Relaxed structures from a DFT study of P at the coincidence interface of Cu(111) with Ta-terminated WC-type TaN(0001)

They can include metastable forms and reference structures, such as a clean host or a free molecule. Learned potentials proposed many of the starting structures, and made any amorphous part.

A periodic cell (Cu83N27PTa36), relaxed in r2SCAN with the first 30 atoms held:
147
Lattice="7.5849 4.3791 0 -7.5849 4.3791 0 0 0 25.7241" pbc="T T T"
N 2.486 1.462 21.23
N -0.05 2.927 21.23
N 5.007 2.927 21.23
N -2.579 4.377 21.23
N 2.478 4.377 21.23
N 7.535 4.377 21.23
N -0.042 5.841 21.23
N 5.015 5.841 21.23
N 2.478 7.306 21.23
Ta -0.865 1.463 22.699
Ta -3.431 2.9 22.699
Ta 1.626 2.899 22.699
Ta -5.96 4.403 22.699
Ta -0.904 4.404 22.699
Ta 4.153 4.404 22.699
Ta -3.393 5.842 22.699
Ta 1.664 5.842 22.699
Ta -0.902 7.279 22.699
Cu -1.906 1.466 25.014
Cu 0.795 1.462 24.975
Cu -5.442 3.501 25.014
Cu -0.385 3.5 25.014
Cu 4.672 3.501 25.014
Cu -2.908 3.8 25.014
Cu 2.149 3.8 25.014
Cu -4.434 5.844 25.014
Cu -1.733 5.841 24.975
Cu 0.622 5.845 25.014
Cu 3.324 5.841 24.975
Cu -0.38 8.179 25.014
Cu -0.481 0.769 1.366
Cu -4.22 2.916 1.366
Cu -1.732 2.92 1.357
Cu 0.836 2.914 1.367
Cu 3.325 2.922 1.357
Cu -5.549 5.08 1.367
Cu -3.009 5.148 1.367
Cu -0.493 5.08 1.369
Cu 2.045 5.147 1.366
Cu 4.565 5.079 1.366
Cu -1.692 7.293 1.367
Cu 0.798 7.301 1.357
Cu -2.99 2.183 3.43
Cu -0.463 2.198 3.431
Cu 2.067 2.184 3.431
Cu -6.796 4.378 3.432
Cu -4.26 4.381 3.428
Cu -1.739 4.375 3.432
Cu 0.796 4.381 3.429
Cu 3.317 4.378 3.431
Cu 5.854 4.38 3.429
Cu -2.993 6.578 3.431
Cu -0.46 6.565 3.431
Cu 2.066 6.577 3.43
Cu -1.724 1.462 5.494
Cu 0.8 1.459 5.492
Cu -2.995 3.646 5.493
Cu 2.061 3.646 5.495
Cu -5.524 3.653 5.495
Cu -0.464 3.652 5.499
Cu 4.589 3.652 5.494
Cu -4.255 5.838 5.498
Cu -1.728 5.838 5.484
Cu 0.804 5.841 5.492
Cu 3.329 5.838 5.489
Cu -0.468 8.029 5.5
Cu -0.457 0.723 7.565
Cu -4.263 2.918 7.555
Cu -1.727 2.922 7.564
Cu 0.794 2.92 7.565
Cu 3.332 2.92 7.563
Cu -5.514 5.117 7.565
Cu -2.978 5.098 7.555
Cu -0.457 5.126 7.556
Cu 2.073 5.104 7.553
Cu 4.598 5.118 7.554
Cu -1.743 7.295 7.556
Cu 0.801 7.299 7.564
Cu -0.483 2.144 9.617
Cu -3.013 2.224 9.62
Cu 2.041 2.233 9.614
Cu -6.73 4.383 9.618
Cu -4.236 4.369 9.616
Cu -1.658 4.381 9.63
Cu 0.804 4.399 9.615
Cu 3.373 4.381 9.62
Cu 5.842 4.369 9.616
Cu -3.019 6.51 9.632
Cu 2.05 6.532 9.621
Cu -0.496 6.624 9.631
Cu -1.935 1.447 11.701
Cu -0.339 3.432 11.722
Cu -5.405 3.47 11.706
Cu 4.694 3.486 11.698
Cu -2.897 3.811 11.694
Cu 2.165 3.83 11.701
Cu -4.504 5.836 11.718
Cu -1.725 5.837 11.746
Cu 0.615 5.829 11.691
Cu 3.33 5.836 11.73
Cu -0.334 8.237 11.72
P 0.8 1.457 11.903
Ta -0.861 1.464 14.015
Ta -3.43 2.905 14.007
Ta 1.624 2.896 14.015
Ta -5.963 4.407 14.016
Ta -0.91 4.42 14.026
Ta 4.156 4.4 14.009
Ta -3.374 5.84 14.024
Ta 1.659 5.842 14.007
Ta -0.915 7.265 14.025
N 2.488 1.462 15.484
N -0.051 2.93 15.485
N 5.006 2.927 15.487
N -2.579 4.377 15.487
N 2.479 4.378 15.475
N 7.532 4.375 15.485
N -0.042 5.842 15.487
N 5.013 5.842 15.475
N 2.477 7.306 15.475
Ta -0.892 1.462 16.909
Ta -3.418 2.923 16.907
Ta 1.639 2.923 16.909
Ta -5.946 4.381 16.909
Ta -0.89 4.381 16.914
Ta 4.167 4.381 16.907
Ta -3.42 5.841 16.913
Ta 1.637 5.842 16.907
Ta -0.89 7.302 16.914
N 2.481 1.462 18.357
N -0.047 2.922 18.357
N 5.008 2.923 18.359
N -2.577 4.38 18.359
N 2.48 4.381 18.355
N 7.537 4.382 18.357
N -0.046 5.842 18.359
N 5.01 5.842 18.355
N 2.481 7.301 18.355
Ta -0.891 1.462 19.805
Ta -3.418 2.922 19.805
Ta 1.638 2.922 19.805
Ta -5.946 4.381 19.805
Ta -0.89 4.381 19.806
Ta 4.167 4.381 19.805
Ta -3.419 5.841 19.806
Ta 1.638 5.841 19.805
Ta -0.89 7.301 19.806

A periodic cell (Cu83N27PTa36), relaxed in r2SCAN with the first 30 atoms held:
147
Lattice="7.5849 4.3791 0 -7.5849 4.3791 0 0 0 25.7241" pbc="T T T"
N 2.486 1.462 21.23
N -0.05 2.927 21.23
N 5.007 2.927 21.23
N -2.579 4.377 21.23
N 2.478 4.377 21.23
N 7.535 4.377 21.23
N -0.042 5.841 21.23
N 5.015 5.841 21.23
N 2.478 7.306 21.23
Ta -0.865 1.463 22.699
Ta -3.431 2.9 22.699
Ta 1.626 2.899 22.699
Ta -5.96 4.403 22.699
Ta -0.904 4.404 22.699
Ta 4.153 4.404 22.699
Ta -3.393 5.842 22.699
Ta 1.664 5.842 22.699
Ta -0.902 7.279 22.699
Cu -1.906 1.466 25.014
Cu 0.795 1.462 24.975
Cu -5.442 3.501 25.014
Cu -0.385 3.5 25.014
Cu 4.672 3.501 25.014
Cu -2.908 3.8 25.014
Cu 2.149 3.8 25.014
Cu -4.434 5.844 25.014
Cu -1.733 5.841 24.975
Cu 0.622 5.845 25.014
Cu 3.324 5.841 24.975
Cu -0.38 8.179 25.014
Cu -0.489 0.759 1.366
Cu -4.226 2.904 1.365
Cu -1.737 2.911 1.357
Cu 0.831 2.902 1.368
Cu 3.32 2.91 1.36
Cu -5.555 5.068 1.364
Cu -3.015 5.136 1.369
Cu -0.497 5.067 1.362
Cu 2.041 5.135 1.365
Cu 4.559 5.067 1.365
Cu -1.697 7.282 1.365
Cu 0.791 7.288 1.359
Cu -3 2.163 3.427
Cu -0.475 2.174 3.434
Cu 2.058 2.163 3.434
Cu -6.807 4.357 3.427
Cu -4.271 4.363 3.427
Cu -1.745 4.357 3.43
Cu 0.79 4.358 3.426
Cu 3.308 4.357 3.433
Cu 5.841 4.358 3.427
Cu -0.471 6.537 3.428
Cu -3 6.556 3.432
Cu 2.057 6.555 3.427
Cu -1.749 1.425 5.495
Cu 0.786 1.429 5.492
Cu -5.537 3.621 5.482
Cu -3.008 3.619 5.482
Cu -0.475 3.619 5.494
Cu 2.05 3.617 5.501
Cu 4.573 3.622 5.502
Cu -4.264 5.816 5.504
Cu -1.741 5.805 5.49
Cu 0.794 5.806 5.491
Cu 3.314 5.808 5.494
Cu -0.484 7.992 5.483
Cu -0.486 0.678 7.541
Cu -4.277 2.889 7.541
Cu -1.743 2.878 7.547
Cu -5.528 5.07 7.542
Cu -0.468 5.074 7.549
Cu -1.755 7.252 7.549
Cu 0.782 7.263 7.543
Cu 0.781 2.877 7.564
Cu 3.314 2.885 7.591
Cu -2.993 5.057 7.563
Cu 2.057 5.062 7.573
Cu 4.562 5.07 7.581
Cu -0.499 2.095 9.608
Cu 2.014 2.137 9.613
Cu -3.03 2.182 9.597
Cu -6.77 4.342 9.598
Cu -4.268 4.336 9.629
Cu -1.677 4.329 9.624
Cu 0.786 4.32 9.626
Cu 5.817 4.319 9.603
Cu -3.021 6.468 9.632
Cu -0.501 6.548 9.599
Cu 2.033 6.52 9.588
Cu 3.307 4.309 9.712
Cu -0.431 8.07 11.642
Cu 0.738 1.331 11.741
Cu -1.859 1.399 11.669
Cu -0.369 3.434 11.715
Cu 4.649 3.448 11.715
Cu -5.485 3.501 11.683
Cu -2.908 3.743 11.688
Cu -4.463 5.773 11.71
Cu -1.744 5.792 11.739
Cu 0.617 5.79 11.681
Cu 3.389 5.923 11.733
P 2.253 4.059 11.966
Ta -0.867 1.479 14.013
Ta -3.43 2.914 14.032
Ta 1.622 2.889 13.996
Ta -5.945 4.411 14.018
Ta -0.904 4.409 14.025
Ta 4.167 4.415 14.021
Ta -3.385 5.843 14.027
Ta 1.661 5.863 14.019
Ta -0.902 7.288 14.003
N 2.493 1.465 15.486
N -0.051 2.934 15.484
N 5.01 2.933 15.483
N -2.574 4.385 15.486
N 2.479 4.382 15.472
N 7.538 4.386 15.479
N -0.042 5.849 15.483
N 5.017 5.849 15.487
N 2.48 7.315 15.489
Ta -0.888 1.467 16.91
Ta -3.417 2.926 16.914
Ta 1.64 2.927 16.907
Ta -5.946 4.387 16.911
Ta -0.887 4.387 16.911
Ta 4.168 4.386 16.91
Ta -3.416 5.847 16.912
Ta 1.639 5.845 16.909
Ta -0.888 7.308 16.907
N 2.482 1.467 18.358
N -0.045 2.925 18.357
N 5.011 2.926 18.358
N -2.575 4.385 18.359
N 2.482 4.384 18.356
N 7.538 4.385 18.358
N -0.045 5.845 18.358
N 5.011 5.844 18.358
N 2.481 7.304 18.358
Ta -0.89 1.464 19.805
Ta -3.417 2.924 19.806
Ta 1.639 2.924 19.805
Ta -5.946 4.383 19.806
Ta -0.889 4.383 19.806
Ta 4.168 4.383 19.805
Ta -3.418 5.843 19.806
Ta 1.638 5.843 19.805
Ta -0.889 7.303 19.805

A periodic cell (Cu84N27PTa36), relaxed in r2SCAN with the first 30 atoms held:
148
Lattice="7.5849 4.3791 0 -7.5849 4.3791 0 0 0 25.7241" pbc="T T T"
N 2.486 1.462 21.23
N -0.05 2.927 21.23
N 5.007 2.927 21.23
N -2.579 4.377 21.23
N 2.478 4.377 21.23
N 7.535 4.377 21.23
N -0.042 5.841 21.23
N 5.015 5.841 21.23
N 2.478 7.306 21.23
Ta -0.865 1.463 22.699
Ta -3.431 2.9 22.699
Ta 1.626 2.899 22.699
Ta -5.96 4.403 22.699
Ta -0.904 4.404 22.699
Ta 4.153 4.404 22.699
Ta -3.393 5.842 22.699
Ta 1.664 5.842 22.699
Ta -0.902 7.279 22.699
Cu -1.906 1.466 25.014
Cu 0.795 1.462 24.975
Cu -5.442 3.501 25.014
Cu -0.385 3.5 25.014
Cu 4.672 3.501 25.014
Cu -2.908 3.8 25.014
Cu 2.149 3.8 25.014
Cu -4.434 5.844 25.014
Cu -1.733 5.841 24.975
Cu 0.622 5.845 25.014
Cu 3.324 5.841 24.975
Cu -0.38 8.179 25.014
Cu -1.761 2.885 1.345
Cu 3.294 2.886 1.349
Cu -0.521 5.04 1.346
Cu 0.768 7.262 1.345
Cu -0.518 0.732 1.354
Cu -4.249 2.879 1.357
Cu 0.808 2.873 1.356
Cu -5.579 5.042 1.35
Cu 4.533 5.042 1.353
Cu -3.043 5.113 1.359
Cu 2.016 5.11 1.354
Cu -1.721 7.255 1.355
Cu -3.046 2.116 3.411
Cu -0.524 2.121 3.408
Cu 2.011 2.113 3.414
Cu -6.854 4.307 3.399
Cu -4.314 4.319 3.409
Cu -1.792 4.308 3.4
Cu 0.744 4.306 3.399
Cu 3.26 4.311 3.415
Cu 5.791 4.309 3.406
Cu -3.049 6.514 3.411
Cu -0.515 6.489 3.401
Cu 2.014 6.507 3.402
Cu -0.542 3.536 5.444
Cu -5.596 3.552 5.442
Cu -1.812 5.74 5.439
Cu 0.731 5.731 5.444
Cu -0.552 7.923 5.448
Cu 0.716 1.349 5.451
Cu -1.821 1.353 5.472
Cu 1.985 3.542 5.476
Cu -3.066 3.557 5.459
Cu 4.499 3.558 5.482
Cu 3.248 5.74 5.467
Cu -4.329 5.754 5.48
Cu -0.581 0.598 7.509
Cu -4.338 2.802 7.498
Cu -1.82 2.782 7.523
Cu 0.687 2.765 7.507
Cu -5.614 4.984 7.488
Cu -3.084 4.982 7.53
Cu -0.574 4.964 7.45
Cu 1.975 4.966 7.527
Cu -1.849 7.157 7.494
Cu 0.708 7.169 7.469
Cu 3.228 2.803 7.599
Cu 4.461 4.982 7.567
Cu -6.911 4.23 9.498
Cu 0.649 4.223 9.48
Cu 5.714 4.169 9.526
Cu -0.575 6.364 9.45
Cu 1.984 6.428 9.5
Cu 1.875 2.028 9.565
Cu -3.076 2.054 9.601
Cu -4.413 4.227 9.552
Cu -1.845 4.204 9.579
Cu -3.131 6.329 9.649
Cu -0.61 2.019 9.655
Cu 3.213 4.208 9.784
Cu -0.563 7.66 11.438
Cu 0.844 5.702 11.536
Cu -5.769 3.543 11.592
Cu -1.476 5.439 11.689
Cu 3.391 6.22 11.749
Cu 0.285 1.029 11.752
Cu -1.801 2.945 11.757
Cu 4.614 2.913 11.845
Cu 0.457 3.367 11.773
Cu -3.569 4.405 11.802
Cu 5.474 5.076 11.781
Cu 2.5 1.758 11.876
P 2.587 4.147 12.085
Ta -0.875 1.509 14.035
Ta -3.403 2.938 14.042
Ta -5.922 4.432 14.007
Ta -0.874 4.399 14.023
Ta 1.654 5.877 14.006
Ta -0.901 7.319 13.962
Ta 1.645 2.924 14.098
Ta 4.18 4.407 14.059
Ta -3.398 5.856 14.055
N -0.037 0.025 15.471
N -2.56 1.487 15.503
N 2.5 1.472 15.511
N -5.093 2.942 15.484
N -0.043 2.942 15.51
N 5.024 2.941 15.491
N -2.559 4.397 15.489
N 2.489 4.402 15.502
N -0.038 5.864 15.474
Ta -0.881 1.474 16.921
Ta -3.411 2.935 16.921
Ta 1.647 2.936 16.937
Ta -5.94 4.393 16.914
Ta -0.879 4.399 16.918
Ta 4.176 4.396 16.926
Ta -3.406 5.855 16.925
Ta 1.645 5.858 16.913
Ta -0.879 7.317 16.902
N 2.488 1.469 18.368
N -0.043 2.932 18.368
N 5.019 2.932 18.363
N -2.568 4.391 18.364
N 2.486 4.394 18.367
N 7.544 4.388 18.36
N -0.041 5.854 18.358
N 5.016 5.851 18.366
N 2.485 7.31 18.361
Ta -0.887 1.466 19.81
Ta -3.415 2.927 19.81
Ta 1.642 2.927 19.814
Ta -5.943 4.385 19.809
Ta -0.886 4.387 19.809
Ta 4.17 4.386 19.811
Ta -3.415 5.846 19.811
Ta 1.64 5.847 19.808
Ta -0.886 7.306 19.806

A periodic cell (Cu84N27Ta36), relaxed in r2SCAN with the first 30 atoms held:
147
Lattice="7.5849 4.3791 0 -7.5849 4.3791 0 0 0 25.7241" pbc="T T T"
N 2.486 1.462 21.23
N -0.05 2.927 21.23
N 5.007 2.927 21.23
N -2.579 4.377 21.23
N 2.478 4.377 21.23
N 7.535 4.377 21.23
N -0.042 5.841 21.23
N 5.015 5.841 21.23
N 2.478 7.306 21.23
Ta -0.865 1.463 22.699
Ta -3.431 2.9 22.699
Ta 1.626 2.899 22.699
Ta -5.96 4.403 22.699
Ta -0.904 4.404 22.699
Ta 4.153 4.404 22.699
Ta -3.393 5.842 22.699
Ta 1.664 5.842 22.699
Ta -0.902 7.279 22.699
Cu -1.906 1.466 25.014
Cu 0.795 1.462 24.975
Cu -5.442 3.501 25.014
Cu -0.385 3.5 25.014
Cu 4.672 3.501 25.014
Cu -2.908 3.8 25.014
Cu 2.149 3.8 25.014
Cu -4.434 5.844 25.014
Cu -1.733 5.841 24.975
Cu 0.622 5.845 25.014
Cu 3.324 5.841 24.975
Cu -0.38 8.179 25.014
Cu -0.481 0.768 1.367
Cu -4.219 2.913 1.366
Cu -1.73 2.92 1.36
Cu 0.838 2.913 1.366
Cu 3.326 2.92 1.36
Cu -5.547 5.078 1.368
Cu -3.009 5.147 1.367
Cu -0.491 5.078 1.368
Cu 2.047 5.147 1.367
Cu 4.566 5.078 1.368
Cu -1.691 7.292 1.366
Cu 0.798 7.299 1.36
Cu -2.989 2.179 3.432
Cu -0.462 2.194 3.432
Cu 2.068 2.179 3.432
Cu -6.795 4.375 3.433
Cu -4.258 4.376 3.428
Cu -1.738 4.375 3.433
Cu 0.799 4.376 3.428
Cu 3.319 4.375 3.433
Cu 5.855 4.376 3.428
Cu -2.99 6.573 3.432
Cu -0.461 6.558 3.432
Cu 2.067 6.573 3.432
Cu -1.724 1.455 5.495
Cu 0.801 1.454 5.496
Cu -5.521 3.646 5.496
Cu -2.993 3.641 5.497
Cu -0.465 3.646 5.495
Cu 2.063 3.641 5.497
Cu 4.592 3.646 5.496
Cu -4.252 5.834 5.495
Cu -1.727 5.833 5.495
Cu 0.804 5.834 5.495
Cu 3.33 5.833 5.496
Cu -0.465 8.021 5.496
Cu -0.458 0.716 7.559
Cu -4.262 2.913 7.559
Cu -1.726 2.913 7.563
Cu 0.794 2.913 7.559
Cu 3.331 2.913 7.563
Cu -5.512 5.109 7.558
Cu -2.986 5.095 7.559
Cu -0.456 5.109 7.558
Cu 2.07 5.095 7.56
Cu 4.601 5.109 7.559
Cu -1.734 7.292 7.559
Cu 0.803 7.292 7.563
Cu -0.478 2.144 9.626
Cu -3.016 2.212 9.625
Cu 2.04 2.212 9.624
Cu -6.743 4.377 9.623
Cu -4.256 4.37 9.631
Cu -1.687 4.377 9.623
Cu 0.801 4.37 9.632
Cu 3.37 4.377 9.623
Cu 5.857 4.37 9.631
Cu -3.006 6.523 9.626
Cu 2.051 6.523 9.626
Cu -0.488 6.592 9.624
Cu -1.902 1.442 11.7
Cu 0.798 1.451 11.741
Cu -5.431 3.492 11.705
Cu -0.375 3.492 11.705
Cu 4.681 3.492 11.705
Cu -2.904 3.788 11.698
Cu 2.152 3.789 11.698
Cu -4.43 5.821 11.7
Cu -1.729 5.831 11.741
Cu 0.627 5.822 11.699
Cu 3.327 5.831 11.741
Cu -0.376 8.167 11.698
Ta -0.864 1.462 14.015
Ta -3.432 2.899 14.015
Ta 1.625 2.899 14.015
Ta -5.959 4.404 14.017
Ta -0.902 4.404 14.017
Ta 4.155 4.404 14.016
Ta -3.392 5.841 14.015
Ta 1.665 5.84 14.015
Ta -0.904 7.278 14.015
N 2.486 1.462 15.485
N -0.05 2.927 15.485
N 5.006 2.927 15.485
N -2.578 4.377 15.485
N 2.478 4.377 15.485
N 7.535 4.377 15.485
N -0.042 5.841 15.485
N 5.015 5.841 15.485
N 2.478 7.306 15.485
Ta -0.89 1.462 16.909
Ta -3.418 2.922 16.909
Ta 1.639 2.922 16.909
Ta -5.946 4.381 16.91
Ta -0.89 4.381 16.91
Ta 4.167 4.381 16.91
Ta -3.419 5.841 16.909
Ta 1.638 5.841 16.909
Ta -0.89 7.301 16.909
N 2.482 1.462 18.357
N -0.047 2.922 18.357
N 5.009 2.922 18.357
N -2.576 4.381 18.357
N 2.481 4.381 18.357
N 7.537 4.381 18.357
N -0.047 5.841 18.357
N 5.01 5.841 18.357
N 2.481 7.301 18.357
Ta -0.89 1.462 19.805
Ta -3.418 2.922 19.805
Ta 1.639 2.922 19.805
Ta -5.946 4.381 19.805
Ta -0.89 4.381 19.805
Ta 4.167 4.381 19.805
Ta -3.419 5.841 19.805
Ta 1.638 5.841 19.805
Ta -0.89 7.301 19.805

A periodic cell (Cu84N27PTa36), relaxed in r2SCAN with the first 30 atoms held:
148
Lattice="7.5849 4.3791 0 -7.5849 4.3791 0 0 0 25.7241" pbc="T T T"
N 2.486 1.462 21.23
N -0.05 2.927 21.23
N 5.007 2.927 21.23
N -2.579 4.377 21.23
N 2.478 4.377 21.23
N 7.535 4.377 21.23
N -0.042 5.841 21.23
N 5.015 5.841 21.23
N 2.478 7.306 21.23
Ta -0.865 1.463 22.699
Ta -3.431 2.9 22.699
Ta 1.626 2.899 22.699
Ta -5.96 4.403 22.699
Ta -0.904 4.404 22.699
Ta 4.153 4.404 22.699
Ta -3.393 5.842 22.699
Ta 1.664 5.842 22.699
Ta -0.902 7.279 22.699
Cu -1.906 1.466 25.014
Cu 0.795 1.462 24.975
Cu -5.442 3.501 25.014
Cu -0.385 3.5 25.014
Cu 4.672 3.501 25.014
Cu -2.908 3.8 25.014
Cu 2.149 3.8 25.014
Cu -4.434 5.844 25.014
Cu -1.733 5.841 24.975
Cu 0.622 5.845 25.014
Cu 3.324 5.841 24.975
Cu -0.38 8.179 25.014
Cu 3.3 2.876 1.35
Cu -0.512 0.727 1.361
Cu -4.246 2.868 1.355
Cu -1.758 2.88 1.35
Cu 0.81 2.872 1.361
Cu -5.578 5.037 1.354
Cu -0.517 5.036 1.357
Cu 4.538 5.034 1.351
Cu -3.037 5.104 1.359
Cu 2.016 5.104 1.359
Cu -1.718 7.248 1.359
Cu 0.769 7.26 1.354
Cu -3.04 2.099 3.408
Cu -0.512 2.123 3.416
Cu 2.016 2.104 3.418
Cu -6.851 4.304 3.42
Cu -4.312 4.297 3.402
Cu -1.784 4.298 3.418
Cu 0.749 4.302 3.42
Cu 3.267 4.292 3.407
Cu 5.802 4.296 3.407
Cu -3.038 6.487 3.417
Cu -0.511 6.482 3.424
Cu 2.012 6.495 3.41
Cu -1.794 1.341 5.454
Cu 0.717 1.358 5.481
Cu -5.605 3.535 5.453
Cu -3.064 3.531 5.455
Cu -0.528 3.543 5.486
Cu 1.99 3.529 5.486
Cu 4.518 3.518 5.455
Cu -4.33 5.715 5.463
Cu -1.791 5.716 5.487
Cu 0.733 5.726 5.486
Cu 3.25 5.712 5.451
Cu -0.546 7.913 5.481
Cu 3.245 2.747 7.526
Cu -4.36 2.761 7.469
Cu -1.806 2.764 7.499
Cu 4.517 4.931 7.467
Cu -5.636 4.963 7.497
Cu -3.078 4.963 7.523
Cu -1.841 7.141 7.55
Cu 0.695 7.161 7.542
Cu -0.56 0.572 7.552
Cu 0.7 2.785 7.586
Cu 1.971 4.945 7.553
Cu -0.529 4.964 7.578
Cu -3.108 1.938 9.441
Cu -4.403 4.187 9.478
Cu -1.845 4.167 9.542
Cu 3.282 4.189 9.529
Cu -0.59 1.946 9.625
Cu 1.986 2.01 9.56
Cu -6.849 4.216 9.643
Cu 5.766 4.179 9.635
Cu -0.632 6.428 9.594
Cu 1.933 6.382 9.552
Cu -3.136 6.347 9.711
Cu 0.687 4.192 9.757
Cu -3.392 3.184 11.38
Cu 0.886 1.802 11.737
Cu -1.026 3.126 11.725
Cu 2.982 3.131 11.714
Cu 2.939 5.482 11.662
Cu 1.85 7.557 11.748
Cu 5.273 3.069 11.845
Cu -4.575 5.209 11.752
Cu -2.201 5.153 11.804
Cu 5.299 5.483 11.757
Cu -0.041 6.132 11.879
Cu -0.268 8.596 11.864
P 0.993 4.196 12.073
Ta -3.409 2.953 13.94
Ta -0.888 1.465 14.02
Ta -5.951 4.427 14.024
Ta -0.859 4.426 14.04
Ta 4.203 4.409 14.01
Ta -3.408 5.893 14.034
Ta 1.649 5.875 14.032
Ta 1.661 2.92 14.083
Ta -0.887 7.332 14.065
N -0.039 0.027 15.499
N -2.567 1.486 15.468
N 2.499 1.472 15.509
N -5.094 2.949 15.468
N -0.039 2.943 15.497
N 5.014 2.948 15.501
N -2.563 4.407 15.468
N 2.493 4.405 15.494
N -0.033 5.865 15.504
Ta -0.884 1.481 16.916
Ta -3.409 2.94 16.893
Ta 1.647 2.938 16.93
Ta -5.938 4.396 16.917
Ta -0.884 4.397 16.918
Ta 4.173 4.402 16.914
Ta -3.408 5.856 16.919
Ta 1.65 5.86 16.916
Ta -0.882 7.318 16.928
N 2.488 1.471 18.365
N -0.044 2.933 18.365
N 5.013 2.934 18.365
N -2.571 4.39 18.357
N 2.487 4.395 18.364
N 7.543 4.394 18.365
N -0.04 5.852 18.365
N 5.013 5.856 18.356
N 2.49 7.313 18.357
Ta -0.888 1.468 19.808
Ta -3.415 2.928 19.803
Ta 1.641 2.928 19.811
Ta -5.943 4.386 19.809
Ta -0.887 4.387 19.809
Ta 4.17 4.388 19.808
Ta -3.416 5.846 19.809
Ta 1.641 5.848 19.808
Ta -0.887 7.307 19.811

A periodic cell (Cu84N27PTa36), relaxed in r2SCAN with the first 30 atoms held:
148
Lattice="7.5849 4.3791 0 -7.5849 4.3791 0 0 0 25.7241" pbc="T T T"
N 2.486 1.462 21.23
N -0.05 2.927 21.23
N 5.007 2.927 21.23
N -2.579 4.377 21.23
N 2.478 4.377 21.23
N 7.535 4.377 21.23
N -0.042 5.841 21.23
N 5.015 5.841 21.23
N 2.478 7.306 21.23
Ta -0.865 1.463 22.699
Ta -3.431 2.9 22.699
Ta 1.626 2.899 22.699
Ta -5.96 4.403 22.699
Ta -0.904 4.404 22.699
Ta 4.153 4.404 22.699
Ta -3.393 5.842 22.699
Ta 1.664 5.842 22.699
Ta -0.902 7.279 22.699
Cu -1.906 1.466 25.014
Cu 0.795 1.462 24.975
Cu -5.442 3.501 25.014
Cu -0.385 3.5 25.014
Cu 4.672 3.501 25.014
Cu -2.908 3.8 25.014
Cu 2.149 3.8 25.014
Cu -4.434 5.844 25.014
Cu -1.733 5.841 24.975
Cu 0.622 5.845 25.014
Cu 3.324 5.841 24.975
Cu -0.38 8.179 25.014
Cu -0.511 0.817 1.35
Cu -1.76 2.967 1.35
Cu -4.248 2.962 1.359
Cu 0.811 2.965 1.359
Cu 3.302 2.966 1.353
Cu -5.58 5.127 1.357
Cu -0.518 5.125 1.362
Cu 4.535 5.126 1.36
Cu -3.035 5.196 1.353
Cu 2.019 5.193 1.356
Cu -1.716 7.342 1.362
Cu 0.772 7.345 1.35
Cu -3.049 2.272 3.418
Cu -0.516 2.287 3.406
Cu 2.018 2.274 3.41
Cu -6.849 4.466 3.409
Cu -4.31 4.471 3.403
Cu -1.788 4.464 3.418
Cu 0.749 4.465 3.42
Cu 3.268 4.464 3.424
Cu 5.801 4.471 3.408
Cu -0.506 6.646 3.417
Cu -3.032 6.664 3.419
Cu 2.014 6.659 3.417
Cu -1.812 1.596 5.453
Cu 0.723 1.595 5.451
Cu -5.596 3.775 5.455
Cu -3.072 3.781 5.464
Cu -0.539 3.778 5.485
Cu 1.991 3.77 5.487
Cu 4.526 3.781 5.481
Cu -4.321 5.975 5.452
Cu -1.781 5.965 5.481
Cu 0.733 5.953 5.486
Cu 3.246 5.959 5.488
Cu -0.542 8.15 5.455
Cu -0.586 0.895 7.467
Cu -4.347 3.077 7.524
Cu -1.843 3.087 7.526
Cu 3.256 3.089 7.542
Cu -5.612 5.288 7.469
Cu -3.068 5.292 7.497
Cu 4.507 5.294 7.549
Cu 0.698 7.454 7.5
Cu 0.699 3.093 7.553
Cu 1.966 5.247 7.578
Cu -0.537 5.273 7.587
Cu -1.823 7.47 7.553
Cu -6.95 4.614 9.441
Cu -0.611 2.335 9.528
Cu -4.356 4.613 9.479
Cu 1.934 6.784 9.543
Cu 1.962 2.409 9.553
Cu -1.852 4.544 9.559
Cu 3.284 4.605 9.595
Cu 5.723 4.569 9.633
Cu -3.107 6.715 9.643
Cu -0.619 6.81 9.627
Cu -3.119 2.434 9.713
Cu 0.687 4.582 9.759
Cu -5.73 4.225 11.38
Cu 3.019 1.881 11.747
Cu 0.677 1.971 11.661
Cu -1.38 3.113 11.713
Cu -1.48 5.594 11.737
Cu 0.623 6.582 11.724
Cu -3.385 4.241 11.754
Cu 7.085 4.305 11.755
Cu 5.009 5.538 11.845
Cu 2.966 6.59 11.803
Cu 4.978 3.194 11.866
Cu 2.732 4.231 11.879
P 0.539 4.298 12.074
Ta -5.924 4.357 13.94
Ta -0.885 1.416 14.009
Ta -3.379 2.886 14.035
Ta 1.662 2.896 14.031
Ta -3.377 5.822 14.024
Ta 1.662 5.792 14.04
Ta -0.888 7.298 14.02
Ta -0.903 4.362 14.082
Ta 4.192 4.363 14.065
N -0.033 2.9 15.493
N 5.026 2.902 15.499
N -2.576 4.362 15.509
N 2.494 4.357 15.503
N 7.553 4.362 15.468
N -5.086 5.819 15.468
N -0.033 5.824 15.496
N 5.03 5.823 15.5
N 2.496 7.277 15.468
Ta -0.875 1.447 16.913
Ta -3.41 2.905 16.919
Ta 1.649 2.903 16.916
Ta -5.936 4.365 16.892
Ta -0.88 4.366 16.93
Ta 4.178 4.366 16.928
Ta -3.41 5.826 16.917
Ta 1.649 5.828 16.918
Ta -0.876 7.286 16.916
N 2.487 1.448 18.357
N -0.039 2.909 18.364
N 5.017 2.91 18.365
N -2.571 4.371 18.365
N 2.487 4.37 18.365
N 7.549 4.371 18.356
N -0.039 5.832 18.365
N 5.019 5.831 18.365
N 2.486 7.293 18.357
Ta -0.886 1.456 19.808
Ta -3.415 2.916 19.809
Ta 1.642 2.916 19.808
Ta -5.943 4.375 19.803
Ta -0.886 4.375 19.811
Ta 4.171 4.375 19.811
Ta -3.416 5.836 19.809
Ta 1.642 5.836 19.809
Ta -0.885 7.296 19.808
